Relaxed point defects in Sr2ZnWO6 (P21/c)

Each is one defect in a periodic cell, named by the atoms that it adds and removes. Nearby atoms may have rearranged, and its site needn't be the most stable one. Unless it was free, the lattice is the bulk crystal's, which may come from another functional.

One interstitial O atom (O49Sr16W8Zn8, charge -2), loosely relaxed in r2SCAN:
81
Lattice="0 -11.2128 0 5.6203 -5.6064 -7.9214 5.6327 -5.6064 7.9232" pbc="T T T"
Zn 5.612 -11.232 -7.903
Sr 5.499 -13.982 -5.99
O 5.303 -11.14 -5.851
Sr 5.544 -8.495 -5.935
O 5.396 -16.573 -5.838
O 6.82 -7.088 -4.267
O 6.821 -12.733 -4.222
O 7.114 -10.056 -4.098
W 5.63 -16.814 -3.959
W 5.628 -11.261 -3.96
O 4.137 -6.845 -3.984
Zn 8.425 -8.458 -3.941
Zn 2.806 -8.446 -3.897
Zn 2.795 -2.827 -3.936
O 7.083 -15.621 -3.783
O 4.132 -12.477 -3.844
O 4.36 -15.381 -3.659
O 4.441 -9.786 -3.696
O 5.884 -11.406 -2.059
O 5.804 -5.84 -2.064
Sr 5.709 -14.032 -1.998
Sr 8.449 -11.211 -1.978
Sr 2.811 -11.117 -1.966
Sr 2.842 -5.675 -1.993
Sr 8.387 -16.806 -1.935
Sr 5.44 -8.33 -1.91
O 8.068 -8.328 -1.913
O 2.703 -8.224 -1.902
O 2.444 -2.721 -1.888
O 8.267 -13.815 -1.829
O 1.451 -9.786 -0.481
O 9.791 -20.957 -0.306
O 4.182 -15.302 -0.282
O 4.071 -6.948 -0.327
O 9.813 -15.349 -0.235
O 4.07 -12.616 -0.153
O 9.737 -18.279 -0.129
O 4.203 -9.711 -0.128
W 8.423 -8.448 -0.053
O 7.105 -15.442 0.003
W 8.426 -14.033 0.025
Zn 5.6 -11.252 -0.006
Zn 0.1 -11.153 0.032
Zn 5.556 -5.684 0.037
W 2.786 -2.819 -0.029
O 9.749 -12.65 0.113
O 7.131 -9.872 0.097
W 2.793 -8.437 0.183
O 1.478 -4.198 0.176
O 7.027 -12.755 0.324
O 1.395 -7.107 0.263
O 7.053 -7.128 0.264
O 1.409 -1.526 0.345
O 2.035 -9.322 1.728
O 3.663 -7.763 1.825
O 8.628 -19.783 1.878
O 3.132 -14.119 1.906
Sr 2.853 -5.556 1.933
Sr 8.334 -16.873 2.026
O 8.59 -14.27 1.953
Sr 5.657 -14.102 2.004
Sr 2.834 -11.481 2.036
Sr 8.457 -11.268 1.991
Sr 5.817 -8.607 1.953
O 5.451 -16.605 2.098
O 5.374 -11.218 2.074
Zn 2.809 -8.484 3.517
O 6.83 -7.097 3.674
O 6.813 -12.702 3.772
O 7.076 -10.013 3.82
O 7.105 -15.633 4.011
W 5.602 -11.236 3.977
W 5.591 -5.654 4.014
O 4.114 -12.438 4.146
O 4.378 -9.749 4.12
O 4.101 -6.771 4.128
O 4.429 -15.343 4.284
O 5.852 -11.264 5.872
Sr 5.529 -8.415 5.935
O 5.827 -5.931 5.881
Sr 5.79 -13.977 5.957

One interstitial O atom (O49Sr16W8Zn8, charge -1, atomic moments summing to 0.9 μB), loosely relaxed in r2SCAN:
81
Lattice="0 -11.2128 0 5.6203 -5.6064 -7.9214 5.6327 -5.6064 7.9232" pbc="T T T"
Sr 5.485 -13.956 -5.979
Sr 5.554 -8.486 -5.937
O 5.449 -16.55 -5.844
O 5.312 -11.13 -5.846
O 6.829 -7.082 -4.258
O 6.831 -12.713 -4.221
O 7.089 -10.024 -4.085
W 5.637 -16.812 -3.96
O 4.145 -6.841 -3.997
O 4.141 -12.481 -3.851
W 5.618 -11.246 -3.949
Zn 8.426 -8.455 -3.936
Zn 2.806 -8.442 -3.925
Zn 2.799 -2.831 -3.938
O 7.1 -15.614 -3.8
O 4.372 -15.382 -3.667
O 4.406 -9.791 -3.686
O 5.876 -11.393 -2.055
O 5.807 -5.835 -2.066
Sr 5.695 -14.024 -1.987
Sr 2.791 -11.159 -1.966
Sr 8.448 -11.214 -1.975
Sr 2.847 -5.651 -2.004
Sr 8.401 -16.819 -1.939
O 8.27 -13.832 -1.851
Sr 5.494 -8.349 -1.93
O 8.089 -8.313 -1.905
O 2.681 -8.224 -1.904
O 2.461 -2.725 -1.893
O 1.432 -9.781 -0.411
O 9.788 -20.957 -0.297
O 4.182 -15.314 -0.283
O 4.091 -6.966 -0.284
O 9.816 -15.343 -0.241
O 4.079 -12.623 -0.154
O 9.735 -18.276 -0.104
O 4.191 -9.705 -0.138
Zn 11.24 -16.832 0.015
O 7.111 -15.441 0.009
W 8.427 -14.036 0.016
Zn 5.598 -11.253 -0.003
Zn 0.048 -11.199 0.021
W 8.42 -8.447 -0.041
Zn 5.579 -5.661 0.023
W 2.792 -2.82 -0.027
O 9.749 -12.646 0.102
O 7.12 -9.862 0.096
W 2.793 -8.412 0.085
O 1.48 -4.199 0.165
O 7.035 -12.755 0.298
O 1.392 -7.106 0.257
O 7.047 -7.13 0.263
O 1.415 -1.524 0.33
O 2.105 -9.267 1.713
O 3.557 -7.832 1.83
O 8.623 -19.785 1.886
O 8.599 -14.264 1.936
O 3.127 -14.135 1.903
Sr 8.346 -16.87 2.018
Sr 5.656 -14.099 1.998
Sr 2.842 -11.508 2.047
Sr 8.467 -11.254 1.984
Sr 5.811 -8.601 1.968
Sr 2.811 -5.542 1.954
O 5.382 -11.225 2.071
O 5.414 -5.429 2.089
Zn 2.813 -8.441 3.72
O 6.839 -7.092 3.683
O 6.825 -12.71 3.77
O 7.085 -10.023 3.822
O 7.088 -15.629 3.988
W 5.612 -11.25 3.976
W 5.59 -5.657 4.001
O 4.123 -12.448 4.138
O 4.39 -9.753 4.103
O 4.115 -6.819 4.125
O 4.401 -15.374 4.27
O 5.851 -11.269 5.87
Sr 5.549 -8.416 5.931
O 5.825 -5.901 5.878
Sr 5.743 -13.993 5.952

One interstitial Zn atom (O48Sr16W8Zn9, charge +2), loosely relaxed in r2SCAN:
81
Lattice="0 -11.2128 0 5.6203 -5.6064 -7.9214 5.6327 -5.6064 7.9232" pbc="T T T"
Zn 5.606 -11.223 -7.884
Zn 5.616 -5.623 -7.893
Sr 5.59 -8.46 -5.956
Sr 5.538 -14.062 -5.9
O 5.395 -11.103 -5.857
O 5.267 -5.56 -5.912
O 7.107 -15.519 -4.345
O 6.917 -7.024 -4.333
W 5.683 -16.806 -4.062
O 6.855 -12.604 -4.138
O 6.99 -9.883 -4.058
W 5.573 -11.168 -3.956
Zn 8.407 -8.42 -3.935
Zn 2.827 -2.83 -3.922
O 4.149 -12.45 -3.842
O 4.295 -9.771 -3.765
O 4.231 -6.833 -3.785
O 4.461 -15.358 -3.711
O 6.13 -16.919 -2.192
Sr 5.633 -13.802 -2.079
O 5.79 -11.23 -2.057
Sr 8.586 -16.744 -1.98
Sr 2.853 -11.196 -1.982
Sr 5.567 -8.32 -2.006
Sr 2.812 -5.461 -2.044
O 8.151 -14.165 -1.91
Sr 8.356 -11.133 -1.949
O 2.527 -2.719 -1.928
O 2.478 -8.59 -1.843
O 8.08 -8.312 -1.815
O 3.976 -6.946 -0.579
Zn 5.822 -16.376 -0.439
O 4.315 -15.199 -0.354
O 9.86 -20.804 -0.17
O 9.959 -15.211 -0.198
O 4.03 -12.543 -0.151
O 9.663 -12.539 -0.248
O 4.248 -9.67 -0.083
O 9.534 -18.124 -0.018
W 2.809 -14.008 -0.013
W 8.481 -14.004 -0.033
Zn 5.615 -11.253 0.007
W 2.76 -8.468 -0.002
W 8.387 -8.432 0.039
O 6.967 -12.84 0.09
O 1.618 -4.283 0.091
O 7.215 -9.955 0.193
O 1.364 -1.581 0.232
O 7.314 -15.533 0.307
O 1.342 -7.224 0.296
O 1.59 -9.85 0.425
O 6.765 -7.271 0.382
Zn 4.941 -6.792 1.007
O 3.483 -8.016 1.819
O 3.11 -14.11 1.868
O 8.698 -13.932 1.881
O 8.587 -19.694 1.972
Sr 5.678 -14.114 1.968
Sr 2.896 -11.37 2
Sr 8.42 -11.361 2.008
Sr 8.376 -16.938 2.052
O 5.472 -11.387 2.118
Sr 2.572 -5.543 2.074
Sr 5.91 -8.958 2.186
O 5.13 -5.374 2.174
O 6.747 -7.07 3.734
O 7.008 -15.601 3.779
O 6.891 -12.78 3.89
O 7.134 -10.119 3.908
Zn 2.869 -8.399 3.908
Zn 8.44 -14.051 3.957
W 5.646 -11.373 4.049
O 4.441 -9.852 4.11
W 5.563 -5.602 4.087
O 4.169 -12.546 4.174
O 4.157 -6.864 4.334
O 4.293 -15.396 4.356
O 5.968 -16.793 5.949
O 5.816 -11.371 5.936
Sr 5.628 -8.355 5.937
Sr 5.601 -14.01 5.987

O in place of one Sr atom (O49Sr15W8Zn8, charge -2), loosely relaxed in r2SCAN:
80
Lattice="0 -11.2128 0 5.6203 -5.6064 -7.9214 5.6327 -5.6064 7.9232" pbc="T T T"
Zn 5.658 -11.206 -7.816
Sr 5.708 -14.166 -5.926
Sr 5.719 -8.418 -5.885
O 5.401 -5.618 -5.851
O 5.289 -11.192 -5.838
O 7.113 -15.587 -4.18
O 6.836 -12.673 -4.167
O 7.075 -9.984 -4.182
O 6.967 -7.017 -4.101
W 5.62 -16.812 -3.908
W 5.611 -11.209 -3.937
Zn 2.835 -2.874 -3.906
O 4.475 -15.32 -3.83
O 4.298 -6.913 -3.8
O 4.153 -12.441 -3.702
O 4.388 -9.758 -3.718
Sr 8.516 -16.707 -2.061
O 5.971 -16.807 -2.043
Sr 5.611 -13.951 -1.962
O 5.941 -11.236 -2.048
Sr 8.458 -11.127 -1.975
Sr 5.59 -8.3 -1.959
O 8.164 -14.074 -1.914
Sr 2.843 -11.147 -1.909
O 2.55 -8.556 -1.902
O 8.14 -8.486 -1.879
O 2.531 -2.771 -1.872
O 9.676 -18.158 -0.261
O 9.929 -15.245 -0.257
O 9.899 -20.868 -0.168
O 4.066 -12.549 -0.199
O 9.68 -12.542 -0.249
O 4.286 -9.643 -0.168
O 4.079 -6.983 -0.18
O 4.316 -15.199 -0.116
W 8.446 -19.604 0.019
W 8.476 -14.033 0.006
Zn 0.036 -11.224 0.019
Zn 5.63 -11.225 0.027
W 2.821 -8.35 -0.04
Zn 5.585 -5.597 -0.035
W 2.818 -2.849 -0.016
O 7.233 -15.482 0.227
O 7.021 -12.79 0.181
O 1.591 -9.861 0.216
O 1.327 -7.199 0.226
O 6.98 -7.182 0.228
O 1.368 -1.554 0.19
O 7.224 -9.866 0.266
O 1.59 -4.212 0.39
O 8.785 -19.535 1.902
Sr 5.609 -14.086 1.907
O 8.845 -14.035 1.863
O 3.122 -13.871 1.93
O 3.07 -8.345 1.895
Sr 8.416 -16.896 2.011
Sr 2.803 -11.264 1.962
Sr 8.506 -11.271 1.959
Sr 5.589 -8.525 1.979
Sr 2.809 -5.715 1.994
O 5.309 -11.223 2.079
O 5.332 -5.581 2.054
O 6.974 -12.67 3.301
O 7.068 -9.891 3.645
O 7.065 -15.546 3.725
O 6.863 -7.041 3.75
W 5.64 -16.8 3.943
W 5.769 -11.236 3.925
Zn 2.841 -8.444 3.949
Zn 2.854 -13.986 3.968
Zn 8.421 -13.914 3.978
O 4.419 -9.788 4.092
O 4.378 -15.363 4.165
O 4.177 -6.83 4.175
O 4.387 -12.488 4.365
O 6.825 -11.792 5.504
O 5.927 -16.807 5.848
Sr 5.624 -8.275 5.907
Sr 5.64 -14.031 6
O 5.833 -10.845 6.017

O in place of one Sr atom (O49Sr15W8Zn8, charge -4), loosely relaxed in r2SCAN:
80
Lattice="0 -11.2128 0 5.6203 -5.6064 -7.9214 5.6327 -5.6064 7.9232" pbc="T T T"
Zn 5.62 -5.605 -7.882
Sr 5.763 -14.175 -5.925
Sr 5.722 -8.406 -5.861
O 5.297 -11.113 -5.829
O 5.326 -5.53 -5.833
O 6.885 -12.606 -4.21
O 7.012 -18.159 -4.143
O 7.202 -15.701 -4.11
O 6.994 -9.905 -4.105
Zn 8.351 -14.072 -3.947
W 5.552 -11.238 -3.926
Zn 8.389 -8.376 -3.942
Zn 2.862 -8.22 -3.873
O 4.647 -7.4 -3.948
W 5.426 -5.578 -3.87
O 5.007 -14.87 -3.783
O 4.153 -12.447 -3.71
O 3.535 -5.402 -3.684
Zn 3.051 -3.401 -3.735
O 4.278 -9.893 -3.58
Sr 8.365 -16.804 -2.147
O 5.879 -16.945 -2.024
O 5.991 -11.295 -2.02
Sr 8.483 -11.109 -1.97
Sr 5.667 -8.371 -2.014
O 8.172 -13.941 -1.871
Sr 2.775 -11.165 -1.937
O 2.484 -8.464 -1.892
O 2.501 -2.757 -1.916
Sr 5.677 -13.845 -1.821
O 8.164 -8.383 -1.836
O 9.955 -15.206 -0.273
O 9.931 -20.825 -0.245
O 9.653 -18.111 -0.168
O 4.319 -15.166 -0.163
O 4.009 -12.538 -0.205
O 4.278 -9.625 -0.243
O 9.622 -12.515 -0.125
O 4.083 -6.992 -0.057
W 8.471 -14.059 0.031
Zn 5.591 -11.209 0.038
W 2.816 -8.361 -0.041
Zn 0.032 -5.587 -0.023
Zn 5.558 -5.588 -0.032
W 2.795 -2.864 -0.035
W 8.462 -19.599 0.082
O 7.246 -15.528 0.128
O 1.602 -9.887 0.183
O 7.226 -9.865 0.22
O 1.324 -7.185 0.224
O 1.568 -4.254 0.247
O 1.336 -1.572 0.174
O 6.964 -12.838 0.299
O 6.994 -7.181 0.347
O 8.826 -19.672 1.931
O 8.736 -14.139 1.906
O 3.062 -13.985 1.886
O 3.023 -8.43 1.899
Sr 5.555 -14.022 2.036
Sr 2.718 -11.317 2.031
Sr 8.401 -11.325 1.963
Sr 5.55 -8.501 1.972
Sr 2.733 -5.685 2.008
Sr 8.407 -16.912 2.07
O 5.257 -11.175 2.055
O 5.251 -5.423 2.055
O 6.906 -9.818 3.622
O 6.793 -6.981 3.646
O 6.875 -12.626 3.662
O 7.019 -15.51 3.796
W 5.604 -16.788 3.942
W 5.663 -11.184 3.99
O 4.246 -12.503 4.146
O 4.128 -6.815 4.112
O 4.328 -15.334 4.244
O 4.352 -9.762 4.207
O 5.883 -11.229 5.837
O 5.866 -16.903 5.856
Sr 5.612 -13.879 5.942
Sr 5.63 -8.333 5.882

O in place of one Sr atom (O49Sr15W8Zn8, charge -1, atomic moments summing to 0.9 μB), loosely relaxed in r2SCAN:
80
Lattice="0 -11.2128 0 5.6203 -5.6064 -7.9214 5.6327 -5.6064 7.9232" pbc="T T T"
Zn 5.651 -11.201 -7.803
Sr 5.698 -14.147 -5.932
Sr 5.721 -8.414 -5.886
O 5.433 -5.616 -5.859
O 5.289 -11.193 -5.838
O 7.121 -15.585 -4.173
O 6.838 -12.665 -4.154
O 7.059 -9.971 -4.177
O 6.968 -7.014 -4.083
Zn 2.818 -8.347 -3.963
W 5.617 -16.809 -3.91
O 4.476 -15.318 -3.855
W 5.61 -11.209 -3.94
Zn 2.838 -2.864 -3.908
O 4.282 -6.907 -3.833
O 4.158 -12.44 -3.708
O 4.37 -9.755 -3.726
O 5.947 -16.801 -2.047
Sr 8.487 -16.733 -2.038
Sr 5.606 -13.963 -1.963
O 5.925 -11.223 -2.048
Sr 8.453 -11.135 -1.981
Sr 5.596 -8.313 -1.966
O 8.183 -14.08 -1.92
Sr 2.842 -11.151 -1.905
O 2.557 -8.53 -1.919
O 8.154 -8.489 -1.881
O 2.548 -2.772 -1.872
O 9.695 -18.174 -0.251
O 9.924 -15.257 -0.261
O 9.878 -20.89 -0.151
O 4.075 -12.554 -0.183
O 9.681 -12.551 -0.235
O 4.272 -9.657 -0.164
O 4.096 -6.999 -0.173
O 4.309 -15.207 -0.099
W 8.443 -19.603 0.016
W 8.472 -14.039 0.007
Zn 0.033 -11.223 0.014
Zn 5.639 -11.227 0.016
W 2.82 -8.347 -0.039
Zn 5.579 -5.601 -0.041
W 2.818 -2.847 -0.02
O 7.225 -15.479 0.217
O 7.024 -12.788 0.173
O 1.575 -9.846 0.184
O 1.345 -7.179 0.232
O 6.993 -7.164 0.208
O 1.37 -1.549 0.175
O 7.201 -9.854 0.268
O 1.578 -4.2 0.389
O 8.764 -19.54 1.904
Sr 5.598 -14.121 1.893
O 8.833 -14.046 1.868
O 3.114 -13.867 1.935
Sr 2.764 -11.268 1.925
Sr 8.542 -11.235 1.94
O 3.072 -8.362 1.896
Sr 8.413 -16.892 2.013
Sr 5.608 -8.48 1.962
Sr 2.806 -5.696 1.998
O 5.319 -11.243 2.102
O 5.342 -5.596 2.053
O 6.979 -12.643 3.289
O 7.046 -15.52 3.724
O 7.061 -9.883 3.663
O 6.876 -7.025 3.762
W 5.633 -16.801 3.946
Zn 2.82 -8.434 3.943
Zn 2.851 -13.99 3.968
W 5.774 -11.221 3.954
O 4.424 -9.81 4.081
O 4.36 -15.376 4.152
O 4.19 -6.854 4.171
O 4.42 -12.488 4.389
O 6.844 -11.799 5.535
O 5.913 -16.806 5.848
Sr 5.639 -8.261 5.938
Sr 5.64 -14.061 6.019
O 5.873 -10.849 6.036

O in place of one Sr atom (O49Sr15W8Zn8, charge -3, atomic moments summing to 0.9 μB), loosely relaxed in r2SCAN:
80
Lattice="0 -11.2128 0 5.6203 -5.6064 -7.9214 5.6327 -5.6064 7.9232" pbc="T T T"
Zn 5.628 -16.823 -7.883
Sr 5.746 -14.167 -5.954
Sr 5.696 -8.416 -5.866
O 5.303 -11.15 -5.835
O 5.291 -5.553 -5.83
O 6.854 -12.642 -4.184
O 6.979 -6.963 -4.163
O 7.161 -15.671 -4.139
O 7.006 -9.932 -4.122
Zn 8.377 -14.06 -3.957
Zn 8.407 -19.587 -3.949
W 5.566 -11.238 -3.935
Zn 2.824 -8.338 -3.9
O 4.566 -7.334 -3.904
W 5.512 -5.594 -3.888
O 4.867 -14.935 -3.815
Zn 2.968 -3.106 -3.849
O 4.132 -12.447 -3.712
O 4.291 -9.873 -3.633
O 3.608 -5.42 -3.601
Sr 8.417 -16.765 -2.108
O 5.917 -16.902 -2.035
O 5.959 -11.283 -2.027
Sr 8.468 -11.103 -1.969
Sr 5.636 -8.367 -1.972
O 8.148 -14.012 -1.878
Sr 2.791 -11.168 -1.918
O 2.489 -8.512 -1.889
O 8.145 -8.398 -1.853
O 2.516 -2.753 -1.899
Sr 5.649 -13.867 -1.843
O 9.926 -20.823 -0.232
O 9.653 -18.12 -0.197
O 9.938 -15.222 -0.247
O 4.018 -12.547 -0.182
O 9.628 -12.529 -0.172
O 4.273 -9.642 -0.209
O 4.316 -15.184 -0.14
O 4.093 -7.009 -0.11
W 8.46 -14.055 0.023
Zn 5.599 -11.213 0.039
W 2.816 -8.365 -0.039
Zn 0.04 -5.589 -0.025
Zn 5.564 -5.597 -0.03
W 2.799 -2.867 -0.024
W 8.458 -19.598 0.053
O 7.233 -15.518 0.183
O 1.597 -9.883 0.226
O 7.236 -9.872 0.219
O 1.329 -7.185 0.208
O 1.341 -1.571 0.198
O 6.966 -12.827 0.266
O 6.983 -7.186 0.312
O 1.555 -4.243 0.263
O 8.801 -19.625 1.927
O 8.741 -14.075 1.905
O 3.069 -13.988 1.904
O 3.034 -8.383 1.904
Sr 5.569 -14.04 2.023
Sr 2.766 -11.319 2.012
Sr 8.389 -11.325 1.964
Sr 5.563 -8.499 1.98
Sr 2.742 -5.686 2
Sr 8.406 -16.918 2.05
O 5.301 -11.179 2.065
O 5.263 -5.494 2.068
O 6.965 -9.831 3.638
O 6.897 -12.622 3.694
O 6.817 -7.004 3.7
O 7.023 -15.522 3.759
W 5.683 -11.177 3.995
W 5.604 -5.589 3.957
O 4.347 -15.339 4.238
O 4.245 -12.48 4.157
O 4.371 -9.747 4.183
O 4.132 -6.818 4.153
O 5.876 -11.205 5.843
O 5.89 -16.877 5.865
Sr 5.624 -13.883 5.939
Sr 5.632 -8.333 5.912

O in place of one Sr atom (O49Sr15W8Zn8, charge +1, atomic moments summing to 0.9 μB), relaxed in r2SCAN:
80
Lattice="0 -11.2128 0 5.6203 -5.6064 -7.9214 5.6327 -5.6064 7.9232" pbc="T T T"
Zn 5.653 -11.203 -7.793
Sr 5.637 -14.031 -5.94
O 5.665 -5.878 -5.874
O 5.287 -11.384 -5.827
Sr 5.553 -8.422 -5.835
O 4.304 -15.467 -4.193
O 6.943 -9.893 -4.249
O 6.989 -15.472 -4.144
O 6.936 -12.591 -4.057
W 5.589 -11.237 -3.944
Zn 8.429 -8.417 -3.885
Zn 2.813 -8.339 -3.904
W 5.587 -5.616 -3.917
O 7.055 -18.145 -3.796
O 4.242 -9.886 -3.849
O 4.372 -7.031 -3.841
O 4.239 -12.602 -3.618
O 5.717 -16.576 -2.067
O 5.9 -11.092 -2.059
Sr 8.385 -16.778 -1.997
Sr 5.656 -14.029 -2.033
Sr 2.779 -11.161 -1.955
Sr 8.446 -11.243 -1.989
Sr 5.634 -8.413 -1.987
O 2.187 -4.993 -1.984
O 2.449 -3.647 -1.978
O 8.236 -14.056 -1.909
O 8.378 -8.737 -1.9
O 2.598 -8.526 -1.902
O 4.057 -12.848 -0.534
O 9.81 -18.231 -0.34
O 1.461 -1.592 -0.282
O 9.854 -15.332 -0.166
O 9.726 -12.606 -0.176
O 7.075 -7.088 -0.187
Zn 5.632 -11.205 -0.073
O 4.163 -9.813 -0.109
O 4.222 -7.134 -0.131
Zn 5.564 -5.608 -0.058
W 8.47 -19.596 -0.017
W 8.436 -14.026 -0.007
Zn 0.021 -11.215 0.017
W 2.824 -8.368 -0.049
O 7.024 -12.71 0.126
O 9.848 -20.913 0.175
O 7.125 -15.406 0.181
O 1.479 -9.787 0.169
O 1.435 -7.106 0.178
W 2.817 -2.83 0.247
O 4.162 -15.35 0.28
O 7.145 -9.76 0.289
O 1.477 -4.133 0.523
O 8.558 -19.25 1.864
O 8.648 -13.986 1.895
Sr 8.584 -11.253 1.929
O 3.051 -8.406 1.912
Sr 5.63 -8.359 1.85
Sr 8.4 -16.762 2.002
Sr 5.728 -14.119 1.976
O 3.003 -13.534 1.974
O 5.165 -11.438 1.981
Sr 2.639 -11.026 1.986
Sr 2.85 -5.746 2.025
O 5.647 -5.84 2.062
O 6.951 -9.87 3.433
O 6.978 -12.55 3.716
W 5.659 -11.222 3.71
O 6.99 -15.483 3.794
O 4.288 -15.43 3.764
Zn 8.429 -8.444 3.832
Zn 2.819 -8.431 3.942
W 5.629 -16.813 3.964
O 4.224 -6.905 4.125
O 4.399 -9.874 4.204
O 6.965 -6.987 4.168
O 4.465 -12.455 4.501
O 5.612 -16.592 5.865
O 6.47 -10.826 5.93
Sr 5.507 -8.29 5.932
Sr 5.656 -14.034 6.01

O in place of one Zn atom (O49Sr16W8Zn7, charge +2), loosely relaxed in r2SCAN:
80
Lattice="0 -11.2128 0 5.6203 -5.6064 -7.9214 5.6327 -5.6064 7.9232" pbc="T T T"
O 5.786 -16.536 -7.365
O 5.194 -5.511 -6.129
Sr 5.565 -8.473 -5.961
O 5.449 -11.17 -5.854
Sr 5.586 -13.942 -5.795
O 6.878 -6.979 -4.432
O 7.083 -15.575 -4.252
O 6.917 -12.577 -4.063
O 7.003 -9.86 -4.066
W 5.614 -11.17 -3.944
O 4.262 -6.818 -3.911
W 5.731 -16.815 -3.821
O 4.477 -15.394 -3.814
O 4.219 -12.488 -3.834
O 4.306 -9.776 -3.801
O 6.025 -16.955 -2.058
Sr 2.791 -5.434 -2.098
Sr 2.853 -11.22 -1.985
O 5.785 -11.185 -2.037
Sr 8.462 -11.153 -1.982
Sr 5.667 -8.478 -1.951
Sr 8.606 -16.721 -1.935
O 8.138 -14.172 -1.928
Sr 5.62 -13.859 -1.939
O 8.124 -8.192 -1.929
O 2.622 -2.851 -1.913
O 2.445 -8.644 -1.849
O 9.725 -20.819 -0.381
O 4.042 -6.935 -0.385
O 4.383 -15.326 -0.294
O 9.602 -12.587 -0.289
O 9.967 -15.223 -0.177
O 9.613 -18.109 -0.068
O 4.075 -12.62 -0.146
O 4.008 -9.769 -0.092
W 8.411 -19.576 -0.003
W 8.466 -14.006 -0.037
Zn 5.606 -11.233 0.015
W 2.885 -8.256 -0.044
Zn 0.034 -5.597 0.007
W 2.851 -2.883 0.018
Zn 5.697 -16.766 0.091
O 6.966 -12.796 0.122
O 7.057 -9.76 0.082
O 1.228 -7.387 0.133
O 1.736 -4.447 0.121
O 7.241 -15.526 0.204
O 6.886 -7.143 0.234
O 1.4 -1.757 0.221
O 1.231 -10.087 0.659
O 3.032 -8.3 1.841
O 8.668 -19.705 1.877
O 3.162 -14.149 1.893
O 8.671 -13.97 1.87
Sr 8.295 -11.29 1.902
Sr 8.447 -16.845 1.997
Sr 5.692 -14.092 1.959
Sr 2.969 -11.348 2.014
O 5.278 -5.671 2.033
O 5.493 -11.191 2.057
Sr 5.663 -8.449 2.077
Sr 2.809 -5.582 2.135
O 7.008 -15.523 3.639
O 6.925 -7.026 3.736
O 6.925 -12.658 3.828
O 7.124 -9.982 3.82
Zn 8.422 -14.024 3.932
Zn 8.442 -19.612 3.953
W 5.651 -16.807 3.986
Zn 2.829 -13.987 3.956
W 5.663 -11.211 3.981
Zn 2.848 -8.402 3.977
O 4.202 -12.459 4.069
O 4.427 -9.764 4.109
O 4.322 -15.422 4.167
O 4.227 -6.897 4.191
O 5.994 -16.801 5.791
Sr 5.591 -13.985 5.912
O 5.844 -11.285 5.875
Sr 5.645 -8.203 6.02

O in place of one Zn atom (O49Sr16W8Zn7, charge -2), loosely relaxed in r2SCAN:
80
Lattice="0 -11.2128 0 5.6203 -5.6064 -7.9214 5.6327 -5.6064 7.9232" pbc="T T T"
Sr 5.711 -13.944 -6.05
O 5.661 -6.027 -5.99
Sr 5.641 -8.554 -5.91
O 5.358 -11.244 -5.839
O 4.785 -4.921 -5.732
O 7.026 -15.582 -4.354
O 7.116 -10.011 -4.178
O 6.85 -12.705 -4.14
O 6.865 -7.082 -4.063
Zn 8.431 -19.602 -3.965
W 5.577 -16.763 -3.98
Zn 2.847 -2.85 -3.963
W 5.645 -11.227 -3.923
O 4.133 -6.808 -3.874
O 4.448 -9.739 -3.754
O 4.161 -12.411 -3.682
O 4.372 -15.324 -3.443
O 5.938 -16.85 -2.126
Sr 8.421 -16.824 -1.998
O 5.983 -11.231 -2.041
Sr 8.55 -11.008 -1.967
Sr 5.659 -8.262 -2.007
Sr 2.832 -5.524 -1.989
O 8.106 -14.227 -1.938
Sr 5.615 -13.91 -1.921
Sr 2.781 -11.097 -1.947
O 2.572 -8.456 -1.947
O 8.154 -8.411 -1.905
O 2.466 -2.866 -1.91
O 9.94 -20.714 -0.303
O 9.46 -12.558 -0.3
O 4.084 -6.911 -0.294
O 9.66 -18.077 -0.2
O 4.315 -15.242 -0.201
O 9.962 -15.216 -0.2
O 3.976 -12.53 -0.243
O 4.391 -9.57 -0.231
W 8.432 -14.069 -0.05
W 8.5 -19.632 0.018
Zn 5.608 -11.226 -0.013
W 2.867 -8.412 -0.024
Zn 5.634 -5.623 -0.014
W 2.786 -2.832 -0.028
O 1.38 -7.182 0.105
O 7.217 -15.563 0.198
O 6.87 -12.906 0.198
O 1.759 -9.86 0.224
O 7.281 -9.891 0.24
O 6.978 -7.183 0.16
O 1.656 -4.385 0.2
O 1.315 -1.752 0.202
O 8.771 -19.505 1.908
O 8.72 -14.056 1.869
O 3.112 -14.017 1.893
Sr 8.239 -11.491 1.911
Sr 2.706 -11.405 1.927
Sr 5.683 -8.488 1.928
O 3.16 -8.246 1.875
Sr 8.429 -16.918 1.959
Sr 5.62 -14.185 1.966
O 5.321 -11.165 2.032
Sr 2.846 -5.67 1.98
O 5.338 -5.614 2.045
O 7.123 -15.612 3.706
O 6.804 -12.715 3.71
O 7.121 -10.035 3.685
O 6.853 -7.11 3.713
Zn 8.445 -14.032 3.932
W 5.612 -11.188 3.944
Zn 2.829 -8.412 3.939
W 5.656 -16.841 3.967
O 4.433 -15.34 4.137
O 4.152 -12.415 4.135
O 4.428 -9.712 4.159
O 4.15 -6.814 4.208
O 5.968 -16.846 5.787
O 5.929 -11.259 5.821
Sr 5.67 -13.943 5.912
Sr 5.593 -8.169 6.037
Zn 5.653 -11.203 7.89
